Relaxed crystal structures

KSnSb (P3m1), relaxed in r2SCAN+rVV10:
{"group": "P3m1", "cell": {"a": 4.379, "c": 6.497}, "sites": [["Sn", "1a", 0, 0, 0], ["Sb", "1b", "1/3", "2/3", 0.2191], ["K", "1c", "2/3", "1/3", 0.5978]]}

KSnSb (R3m), relaxed in r2SCAN+rVV10:
{"group": "R3m", "cell": {"a": 4.36, "c": 19.745}, "sites": [["Sn", "3a", 0, 0, 0], ["Sb", "3a", 0, 0, 0.4062], ["K", "3a", 0, 0, 0.2014]]}

KSnSb (R-3m), relaxed in r2SCAN+rVV10:
{"group": "R-3m", "cell": {"a": 4.359, "c": 39.48}, "sites": [["K", "3a", 0, 0, 0], ["K", "3b", 0, 0, 0.5], ["Sn", "6c", 0, 0, 0.1009], ["Sb", "6c", 0, 0, 0.3978]]}
